Relaxed point defects in Zr3Ni2Si3 (Pnma)

Each is one defect in a periodic cell, named by the atoms that it adds and removes. Nearby atoms may have rearranged, and its site needn't be the most stable one. Unless it was free, the lattice is the bulk crystal's, which may come from another functional.

One Zr vacancy (Ni24Si36Zr35), relaxed in r2SCAN:
95
Lattice="0 -7.6811 -7.079 0 11.5216 0 19.5189 23.0433 0" pbc="T T T"
Ni 15.344 14.405 -6.777
Ni 15.343 18.242 -6.778
Ni 15.346 22.082 -6.776
Ni 2.311 -0.962 -6.478
Ni 2.36 2.892 -6.497
Ni 2.365 6.709 -6.497
Si 11.216 6.72 -6.475
Si 11.235 10.558 -6.471
Si 11.227 14.409 -6.465
Si 17.78 14.403 -6.528
Si 17.78 18.242 -6.528
Si 17.783 22.082 -6.523
Si 4.689 -0.962 -6.18
Si 4.765 2.923 -6.12
Si 4.766 6.675 -6.119
Zr 13.063 12.482 -5.859
Zr 13.055 16.325 -5.864
Zr 13.063 20.161 -5.858
Zr 6.522 8.672 -5.538
Zr 6.517 12.448 -5.543
Zr 0.013 -2.887 -5.426
Zr 0.012 0.966 -5.428
Zr 0.017 4.801 -5.447
Zr 9.642 16.325 -5.281
Zr 9.74 8.643 -5.182
Zr 9.741 12.48 -5.205
Zr 16.296 16.323 -5.078
Zr 16.298 20.16 -5.079
Zr 16.296 24.006 -5.081
Zr 3.321 0.976 -4.763
Zr 3.322 8.624 -4.759
Zr 3.374 4.801 -4.737
Si 14.467 14.405 -4.452
Si 14.468 18.242 -4.45
Si 14.474 22.083 -4.452
Si 1.503 2.899 -4.157
Si 1.505 6.7 -4.154
Si 1.501 -0.96 -4.15
Si 7.958 6.713 -4.084
Si 8.017 10.561 -4.098
Ni 12.098 10.561 -4.123
Si 7.956 14.415 -4.12
Ni 12.081 14.405 -4.137
Ni 12.074 18.241 -4.144
Ni 5.612 2.847 -3.851
Ni 5.601 6.751 -3.86
Ni 5.605 10.563 -3.809
Ni 13.913 16.324 -3.242
Ni 13.933 20.164 -3.238
Ni 13.929 24.003 -3.241
Si 11.471 16.328 -3.073
Ni 7.416 8.653 -2.961
Ni 7.421 12.488 -2.98
Si 11.494 12.485 -3.022
Ni 7.44 16.309 -3.018
Si 11.496 20.155 -3.025
Si 18.039 20.161 -2.898
Si 18.034 24.006 -2.899
Si 18.04 27.844 -2.9
Si 5.104 4.786 -2.608
Si 5.059 8.646 -2.612
Si 5.062 12.489 -2.619
Zr 16.204 18.241 -2.312
Zr 16.205 22.082 -2.311
Zr 16.203 25.926 -2.313
Zr 3.252 2.887 -1.983
Zr 3.248 6.707 -1.971
Zr 3.241 10.566 -1.98
Zr 9.761 14.41 -1.968
Zr 9.763 10.549 -1.945
Zr 9.751 18.249 -1.911
Zr -0.001 -0.957 -1.615
Zr 0 2.879 -1.614
Zr 0.001 6.719 -1.609
Zr 12.972 14.405 -1.566
Zr 12.973 18.241 -1.565
Zr 12.976 22.083 -1.558
Zr 6.452 6.718 -1.23
Zr 6.466 10.6 -1.155
Zr 6.471 14.366 -1.156
Si 14.796 20.162 -0.906
Si 14.792 24.005 -0.909
Si 14.794 27.844 -0.908
Si 8.346 12.485 -0.751
Si 8.27 16.313 -0.682
Si 8.273 20.169 -0.641
Ni 17.178 20.161 -0.565
Ni 17.169 24.004 -0.566
Ni 17.178 27.845 -0.565
Si 1.757 4.791 -0.518
Si 1.756 8.646 -0.52
Si 1.745 12.484 -0.538
Ni 4.186 4.785 -0.3
Ni 4.175 8.652 -0.298
Ni 4.165 12.481 -0.275

One Ni vacancy (Ni23Si36Zr36), relaxed in r2SCAN:
95
Lattice="0 -7.6811 -7.079 0 11.5216 0 19.5189 23.0433 0" pbc="T T T"
Ni 15.351 14.402 -6.744
Ni 15.353 18.243 -6.746
Ni 15.351 22.083 -6.745
Ni 2.357 -0.96 -6.53
Ni 2.345 2.876 -6.524
Ni 2.352 6.723 -6.532
Si 17.786 14.402 -6.52
Si 17.786 18.242 -6.522
Si 17.785 22.083 -6.523
Si 11.257 6.726 -6.4
Si 11.254 10.559 -6.394
Si 11.247 14.4 -6.413
Si 4.757 -0.961 -6.235
Si 4.727 2.874 -6.196
Si 4.744 6.726 -6.23
Zr 13.083 12.484 -5.816
Zr 13.079 16.321 -5.815
Zr 13.09 20.162 -5.819
Zr 0.016 -2.878 -5.459
Zr 0.017 0.957 -5.458
Zr 6.54 4.804 -5.465
Zr 6.556 8.634 -5.527
Zr 6.551 12.486 -5.527
Zr 0.017 4.8 -5.446
Zr 9.77 12.482 -5.151
Zr 9.782 8.64 -5.122
Zr 9.763 16.323 -5.126
Zr 16.309 16.322 -5.061
Zr 16.31 20.163 -5.062
Zr 16.309 24.004 -5.061
Zr 3.325 0.946 -4.801
Zr 3.309 4.805 -4.812
Zr 3.327 8.649 -4.809
Si 14.488 14.402 -4.412
Si 14.49 18.241 -4.412
Si 14.49 22.083 -4.413
Si 1.494 -0.964 -4.181
Si 1.497 2.872 -4.181
Si 1.495 6.732 -4.184
Si 8.024 10.571 -4.05
Ni 12.112 10.556 -4.078
Ni 12.103 14.402 -4.078
Ni 12.107 18.247 -4.078
Si 7.996 6.654 -4.001
Si 7.996 14.464 -4.014
Ni 5.542 2.856 -3.883
Ni 5.542 6.745 -3.895
Ni 5.594 10.56 -3.876
Ni 13.934 16.323 -3.203
Ni 13.939 20.163 -3.202
Ni 13.937 24.001 -3.203
Ni 7.444 8.635 -2.968
Ni 7.441 12.499 -2.953
Si 11.504 12.478 -2.97
Si 11.498 16.323 -2.959
Si 11.511 20.165 -2.949
Si 18.039 20.164 -2.895
Si 18.039 24.002 -2.894
Si 18.038 27.843 -2.895
Si 5.038 4.8 -2.72
Si 5.054 8.646 -2.657
Si 5.053 12.476 -2.653
Zr 16.212 18.244 -2.282
Zr 16.21 22.083 -2.281
Zr 16.211 25.922 -2.282
Zr 3.225 2.871 -2.016
Zr 3.225 6.729 -2.021
Zr 3.228 10.561 -2.018
Zr 9.751 10.565 -1.862
Zr 9.785 14.383 -1.841
Zr 9.788 18.255 -1.845
Zr -0.002 -0.96 -1.621
Zr -0.001 2.878 -1.622
Zr 19.517 29.766 -1.625
Zr 12.986 14.399 -1.512
Zr 12.988 18.242 -1.509
Zr 12.98 22.086 -1.507
Zr 6.486 6.645 -1.316
Zr 6.482 14.475 -1.301
Zr 6.452 10.563 -1.242
Si 14.804 20.164 -0.875
Si 14.804 24.002 -0.873
Si 14.807 27.843 -0.878
Si 1.748 4.803 -0.56
Si 1.749 8.641 -0.558
Si 1.748 12.479 -0.551
Si 8.246 12.495 -0.597
Si 8.255 20.149 -0.617
Ni 17.182 20.164 -0.552
Ni 17.182 24.002 -0.55
Ni 17.184 27.843 -0.554
Si 8.352 16.319 -0.524
Ni 4.172 4.803 -0.348
Ni 4.185 8.639 -0.339
Ni 4.19 12.48 -0.328

One Si vacancy (Ni24Si35Zr36, net moment 0.7 μB), relaxed in r2SCAN:
95
Lattice="0 -7.6811 -7.079 0 11.5216 0 19.5189 23.0433 0" pbc="T T T"
Ni 15.346 14.417 -6.758
Ni 15.347 18.233 -6.746
Ni 15.349 22.077 -6.746
Si 17.768 14.409 -6.557
Si 17.774 18.244 -6.557
Ni 2.326 -0.962 -6.501
Ni 2.329 2.883 -6.533
Ni 2.336 6.725 -6.516
Si 17.781 22.076 -6.525
Si 11.255 6.717 -6.436
Si 11.255 10.562 -6.438
Si 11.259 14.404 -6.442
Si 4.704 -0.96 -6.181
Si 4.719 2.883 -6.198
Si 4.72 6.718 -6.192
Zr 13.089 12.485 -5.831
Zr 13.096 16.322 -5.836
Zr 13.084 20.158 -5.822
Zr 0.034 4.803 -5.629
Zr 6.544 4.801 -5.551
Zr 6.534 8.642 -5.546
Zr 6.533 12.481 -5.547
Zr 19.513 20.134 -5.445
Zr 19.513 24.034 -5.432
Zr 9.772 8.64 -5.166
Zr 9.772 12.483 -5.167
Zr 9.778 16.321 -5.16
Zr 16.325 16.322 -5.065
Zr 16.31 20.152 -5.057
Zr 16.307 24.013 -5.07
Zr 3.294 0.983 -4.787
Zr 3.315 4.802 -4.79
Zr 3.293 8.62 -4.784
Si 14.502 14.41 -4.419
Si 14.504 18.233 -4.413
Si 14.486 22.083 -4.424
Si 1.48 -0.961 -4.183
Si 1.454 2.926 -4.184
Si 1.451 6.679 -4.176
Si 8.02 6.721 -4.092
Si 8.015 10.561 -4.09
Ni 12.101 10.563 -4.102
Si 8.019 14.403 -4.092
Ni 12.12 14.402 -4.101
Ni 12.122 18.239 -4.097
Ni 5.581 2.884 -3.864
Ni 5.583 6.719 -3.86
Ni 5.575 10.56 -3.859
Ni 13.966 16.321 -3.211
Ni 13.955 20.153 -3.212
Ni 13.947 24.012 -3.22
Ni 7.41 8.638 -2.979
Ni 7.411 12.484 -2.982
Si 11.508 12.484 -2.988
Ni 7.41 16.324 -2.98
Si 11.514 16.322 -2.986
Si 11.51 20.16 -2.989
Si 18.03 20.141 -2.892
Si 18.023 24.016 -2.907
Si 5.027 8.634 -2.652
Si 5.029 12.486 -2.657
Si 5.029 4.804 -2.647
Zr 16.249 18.2 -2.274
Zr 16.208 22.079 -2.299
Zr 16.248 25.964 -2.284
Zr 3.199 2.889 -2.018
Zr 3.195 6.716 -2.006
Zr 3.21 10.558 -2.016
Zr 9.755 10.56 -1.916
Zr 9.754 14.403 -1.915
Zr 9.754 18.242 -1.915
Zr 19.514 22.078 -1.655
Zr 0.008 2.876 -1.631
Zr 0.006 6.738 -1.582
Zr 12.982 14.402 -1.53
Zr 12.987 18.243 -1.528
Zr 12.99 22.081 -1.536
Zr 6.441 10.561 -1.252
Zr 6.436 6.721 -1.241
Zr 6.44 14.402 -1.249
Si 14.819 20.152 -0.892
Si 14.811 24.017 -0.91
Si 14.796 27.839 -0.883
Si 1.752 12.492 -0.604
Si 8.274 12.482 -0.643
Si 8.27 16.324 -0.64
Si 8.271 20.161 -0.639
Ni 17.189 20.158 -0.562
Ni 17.171 24.01 -0.577
Ni 17.135 27.843 -0.56
Si 1.732 4.803 -0.534
Si 1.727 8.633 -0.546
Ni 4.162 4.799 -0.319
Ni 4.161 8.642 -0.324
Ni 4.184 12.483 -0.331
